Relaxed crystal structures

LiTl2AlF6 (Fm-3m), relaxed in r2SCAN:
{"group": "Fm-3m", "cell": {"a": 8.141}, "sites": [["Tl", "8c", 0.25, 0.25, 0.25], ["Li", "4b", 0.5, 0.5, 0.5], ["Al", "4a", 0, 0, 0], ["F", "24e", 0.2255, 0, 0]]}

LiTl2AlF6 (P4/mmm), relaxed in r2SCAN:
{"group": "P4/mmm", "cell": {"a": 6.091, "c": 3.773}, "sites": [["Tl", "2e", 0, 0.5, 0.5], ["Al", "1a", 0, 0, 0], ["Li", "1c", 0.5, 0.5, 0], ["F", "4j", 0.2083, 0.2083, 0], ["F", "1b", 0, 0, 0.5], ["F", "1d", 0.5, 0.5, 0.5]]}

TlMgAlF6 (F-43m), relaxed in r2SCAN:
{"group": "F-43m", "cell": {"a": 7.791}, "sites": [["Tl", "4c", 0.25, 0.25, 0.25], ["Mg", "4b", 0.5, 0.5, 0.5], ["Al", "4a", 0, 0, 0], ["F", "24f", 0.2361, 0, 0]]}

RbAl2F6 (R-3m), relaxed in r2SCAN:
{"group": "R-3m", "cell": {"a": 7.021, "c": 18.245}, "sites": [["Rb", "6c", 0, 0, 0.3798], ["Al", "3a", 0, 0, 0], ["Al", "9d", 0.5, 0, 0.5], ["F", "18h", -0.1831, 0.1831, 0.0708], ["F", "18h", 0.1257, -0.1257, 0.1582]]}

Rb2TlAl3F12 (R-3m), no spin, relaxed in r2SCAN:
{"group": "R-3m", "cell": {"a": 7.037, "c": 18.498}, "sites": [["Rb", "6c", 0, 0, 0.379], ["Tl", "3a", 0, 0, 0], ["Al", "9d", 0.5, 0, 0.5], ["F", "18h", -0.1914, 0.1914, 0.0734], ["F", "18h", 0.1254, -0.1254, 0.1537]]}
